Relaxed structures: SrAl2P2

One point defect at a time was put into SrAl2P2: P vacancy; Al-on-P antisite; Al interstitial. The perfect cell has 40 atoms. Its lattice was held, and the atoms relaxed.

A neutral P vacancy in SrAl2P2 (P63/mmc), 40-atom cell, spin-polarized, relaxed in r2SCAN (VASP):
{"group": "P3m1", "cell": {"a": 7.801, "c": 17.287}, "sites": [["Al", "1a", 0, 0, 0.1757], ["Al", "1a", 0, 0, 0.3253], ["Al", "1c", "2/3", "1/3", 0.6748], ["Al", "1c", "2/3", "1/3", 0.8238], ["Al", "3d", 0.1644, 0.3288, 0.6725], ["Al", "3d", 0.1654, 0.3308, 0.8227], ["Al", "3d", 0.5, 0.0001, 0.1761], ["Al", "3d", 0.5001, 0.0003, 0.3264], ["P", "1a", 0, 0, 0.8806], ["P", "1c", "2/3", "1/3", 0.1202], ["P", "1c", "2/3", "1/3", 0.383], ["P", "3d", 0.0007, 0.5004, 0.8786], ["P", "3d", 0.166, 0.332, 0.3817], ["P", "3d", 0.1669, 0.3337, 0.1201], ["P", "3d", 0.5, 0, 0.6192], ["Sr", "1b", "1/3", "2/3", 0.5015], ["Sr", "1b", "1/3", "2/3", 0.9993], ["Sr", "3d", 0.3334, 0.1667, 0.5024], ["Sr", "3d", 0.3338, 0.1669, 0.9995]]}

A neutral P vacancy in SrAl2P2 (P63/mmc), 40-atom cell, spin-polarized, relaxed in PBEsol (GPAW):
{"group": "P3m1", "cell": {"a": 7.76, "c": 17.202}, "sites": [["Al", "1a", 0, 0, 0.1753], ["Al", "1a", 0, 0, 0.3255], ["Al", "1c", "2/3", "1/3", 0.6741], ["Al", "1c", "2/3", "1/3", 0.8239], ["Al", "3d", 0.0001, 0.5, 0.1758], ["Al", "3d", 0.0001, 0.5001, 0.3268], ["Al", "3d", 0.1614, 0.3228, 0.6719], ["Al", "3d", 0.1652, 0.3304, 0.8228], ["P", "1a", 0, 0, 0.8824], ["P", "1c", "2/3", "1/3", 0.1191], ["P", "1c", "2/3", "1/3", 0.3841], ["P", "3d", 0.0009, 0.5005, 0.8797], ["P", "3d", 0.001, 0.5005, 0.6181], ["P", "3d", 0.1659, 0.3317, 0.3832], ["P", "3d", 0.1669, 0.3338, 0.1187], ["Sr", "1b", "1/3", "2/3", 0.502], ["Sr", "1b", "1/3", "2/3", 0.9992], ["Sr", "3d", 0.334, 0.167, 0.9993], ["Sr", "3d", 0.3343, 0.1671, 0.5023]]}

A neutral Al-on-P antisite in SrAl2P2 (P63/mmc), 40-atom cell, spin-polarized, relaxed in r2SCAN (VASP):
{"group": "P3m1", "cell": {"a": 7.801, "c": 17.287}, "sites": [["Al", "1a", 0, 0, 0.1751], ["Al", "1a", 0, 0, 0.3242], ["Al", "1a", 0, 0, 0.6382], ["Al", "1c", "2/3", "1/3", 0.6752], ["Al", "1c", "2/3", "1/3", 0.8248], ["Al", "3d", 0.1682, 0.3364, 0.8247], ["Al", "3d", 0.1817, 0.3634, 0.6755], ["Al", "3d", 0.5002, 0.0005, 0.1749], ["Al", "3d", 0.5003, 0.0006, 0.3243], ["P", "1a", 0, 0, 0.878], ["P", "1c", "2/3", "1/3", 0.1189], ["P", "1c", "2/3", "1/3", 0.3802], ["P", "3d", 0.1666, 0.3333, 0.379], ["P", "3d", 0.1667, 0.3334, 0.1194], ["P", "3d", 0.5003, 0.0006, 0.8809], ["P", "3d", 0.501, 0.002, 0.617], ["Sr", "1b", "1/3", "2/3", 0.0001], ["Sr", "1b", "1/3", "2/3", 0.4978], ["Sr", "3d", 0.3318, 0.1659, 0.5002], ["Sr", "3d", 0.3326, 0.1663, 0.9999]]}

A neutral Al-on-P antisite in SrAl2P2 (P63/mmc), 40-atom cell, spin-polarized, relaxed in PBEsol (GPAW):
{"group": "P3m1", "cell": {"a": 7.76, "c": 17.202}, "sites": [["Al", "1a", 0, 0, 0.1748], ["Al", "1a", 0, 0, 0.3245], ["Al", "1a", 0, 0, 0.6401], ["Al", "1c", "2/3", "1/3", 0.6747], ["Al", "1c", "2/3", "1/3", 0.825], ["Al", "3d", 0.1685, 0.3369, 0.8253], ["Al", "3d", 0.1847, 0.3695, 0.676], ["Al", "3d", 0.5003, 0.0006, 0.1744], ["Al", "3d", 0.5004, 0.0007, 0.3244], ["P", "1a", 0, 0, 0.8789], ["P", "1c", "2/3", "1/3", 0.1175], ["P", "1c", "2/3", "1/3", 0.3814], ["P", "3d", 0.1667, 0.3333, 0.1181], ["P", "3d", 0.1667, 0.3334, 0.3802], ["P", "3d", 0.5004, 0.0008, 0.8823], ["P", "3d", 0.5016, 0.0032, 0.6148], ["Sr", "1b", "1/3", "2/3", 0.0003], ["Sr", "1b", "1/3", "2/3", 0.4972], ["Sr", "3d", 0.3312, 0.1656, 0.4997], ["Sr", "3d", 0.3324, 0.1662, 0]]}

A neutral Al interstitial in SrAl2P2 (P63/mmc), 40-atom cell, relaxed in r2SCAN (VASP):
{"group": "P-6m2", "cell": {"a": 7.801, "c": 17.287}, "sites": [["Al", "1a", 0, 0, 0], ["Al", "2h", "1/3", "2/3", 0.4253], ["Al", "2i", "2/3", "1/3", 0.0741], ["Al", "6n", 0.1724, 0.3448, 0.077], ["Al", "6n", 0.3326, 0.1663, 0.4253], ["P", "2h", "1/3", "2/3", 0.1347], ["P", "2i", "2/3", "1/3", 0.3706], ["P", "6n", 0.1668, 0.3335, 0.3698], ["P", "6n", 0.3331, 0.1666, 0.1281], ["Sr", "2g", 0, 0, 0.2501], ["Sr", "6n", 0.5014, 0.0029, 0.2519]]}

A neutral Al interstitial in SrAl2P2 (P63/mmc), 40-atom cell, relaxed in PBEsol (GPAW):
{"group": "P-6m2", "cell": {"a": 7.76, "c": 17.202}, "sites": [["Al", "1a", 0, 0, 0], ["Al", "2h", "1/3", "2/3", 0.4249], ["Al", "2i", "2/3", "1/3", 0.0743], ["Al", "6n", 0.1738, 0.3476, 0.0772], ["Al", "6n", 0.332, 0.166, 0.425], ["P", "2h", "1/3", "2/3", 0.1378], ["P", "2i", "2/3", "1/3", 0.3696], ["P", "6n", 0.1668, 0.3335, 0.3683], ["P", "6n", 0.3322, 0.1661, 0.1288], ["Sr", "2g", 0, 0, 0.2496], ["Sr", "6n", 0.502, 0.0039, 0.252]]}
